Relaxed point defects in MoAl4 (Cm)

Each is one defect in a periodic cell, named by the atoms that it adds and removes. Nearby atoms may have rearranged, and its site needn't be the most stable one. Unless it was free, the lattice is the bulk crystal's, which may come from another functional.

One Mo vacancy (Al48Mo11), relaxed in r2SCAN:
59
Lattice="10.4769 0 0.0299 -3.5057 8.8519 5.1109 -3.5057 -8.8519 5.1109" pbc="T T T"
Al 1.502 -1.423 1.492
Al 6.744 -1.384 1.513
Al 1.465 1.325 1.561
Al 6.671 1.338 1.598
Al -1.254 -0.014 2.441
Al 3.996 0.004 2.469
Mo 2.865 -2.428 3.381
Mo 8.085 -2.422 3.386
Mo 2.839 2.448 3.379
Mo 8.087 2.446 3.386
Al 0.214 -2.068 3.942
Al 5.445 -2.07 3.95
Al 0.182 2.08 3.909
Al -2.432 -6.737 3.952
Al 2.813 -6.749 3.973
Al 5.439 2.081 4.017
Al 1.817 0.009 4.301
Al 7.038 -0.003 4.318
Al -1.005 -4.438 4.614
Al 1.595 -4.393 4.732
Al 4.211 -4.438 4.726
Al 6.859 4.43 4.715
Al -1.005 4.482 4.737
Al 4.226 4.467 4.682
Al 6.851 -4.358 4.824
Al 1.624 4.223 4.878
Mo -0.891 0.015 5.099
Mo 4.345 -0.016 5.124
Al 5.782 -6.706 6.048
Al -1.941 -2.228 6.003
Al -2.053 2.227 6.04
Al 0.598 6.647 6.004
Al 0.568 -6.627 6.051
Al 3.242 -2.217 6.099
Al 3.284 2.205 6.074
Al 5.837 6.626 6.069
Al 0.618 -1.315 6.647
Al 0.611 1.42 6.615
Al -4.568 -1.46 6.676
Al 5.845 1.247 6.724
Al -2.356 -4.739 7.21
Al 2.8 -4.74 7.244
Al 5.438 -4.168 7.236
Al 0.204 -4.074 7.19
Al 5.524 4.072 7.163
Al -2.377 4.706 7.246
Al 0.238 4.182 7.27
Al 2.928 4.685 7.315
Al -2.112 0.036 7.561
Al 3.088 0.008 7.572
Mo 1.927 -2.405 8.515
Mo -3.283 2.408 8.489
Mo 1.95 2.464 8.508
Al -5.927 -2.125 8.994
Al -0.738 -2.043 9.014
Al 0.932 0.021 9.444
Al -4.319 0.052 9.453
Mo -1.776 -0.011 10.214
Mo 3.494 -0.037 10.209

One Al vacancy (Al47Mo12), relaxed in r2SCAN:
59
Lattice="10.4769 0 0.0299 -3.5057 8.8519 5.1109 -3.5057 -8.8519 5.1109" pbc="T T T"
Mo 10.466 0.01 0.039
Al 6.732 -1.394 1.581
Al 1.514 -1.344 1.551
Al 6.692 1.335 1.622
Al 1.453 1.409 1.57
Al 4.006 -0.056 2.475
Al -1.236 0.002 2.48
Al 1.435 4.377 3.201
Mo 2.858 -2.424 3.425
Mo 2.929 2.321 3.401
Mo 8.128 2.427 3.427
Mo 8.12 -2.432 3.452
Al 2.828 -6.781 4.021
Al -2.426 -6.746 3.968
Al 0.215 -2.083 3.994
Al 5.448 -2.071 4.014
Al 0.258 2.076 4.002
Al 5.486 2.123 4.012
Al 2.795 6.721 4.01
Al -2.446 6.756 3.964
Al 1.813 -0.024 4.334
Al 7.055 0 4.358
Al -0.983 -4.454 4.747
Al 1.637 -4.418 4.729
Al 6.852 -4.395 4.734
Al 4.1 4.418 4.731
Al 4.253 -4.408 4.769
Al 6.846 4.41 4.765
Al -0.914 4.486 4.765
Mo -0.891 -0.002 5.138
Mo 4.353 0.037 5.141
Mo 1.726 8.825 5.133
Al 0.577 -6.688 6.066
Al 5.765 -6.671 6.071
Al -2.044 -2.25 6.129
Al 3.182 -2.164 6.083
Al -1.982 2.247 6.072
Al 3.191 2.244 6.079
Al 0.657 6.557 6.081
Al 5.846 6.645 6.103
Al 0.566 -1.374 6.708
Al 5.797 -1.327 6.713
Al 0.591 1.347 6.698
Al 5.844 1.394 6.689
Al 0.368 -4.201 7.218
Al 3.01 -4.664 7.26
Al -4.768 -4.182 7.256
Al 0.231 4.113 7.299
Al 5.501 4.142 7.272
Al -2.364 4.745 7.252
Al 2.875 4.718 7.268
Al -2.156 0.029 7.571
Al 3.091 0.016 7.606
Mo -3.258 2.439 8.513
Mo 1.957 2.441 8.521
Mo 1.948 -2.433 8.551
Mo -3.319 -2.297 8.557
Al -4.347 0.053 9.426
Al 0.909 -0.014 9.464
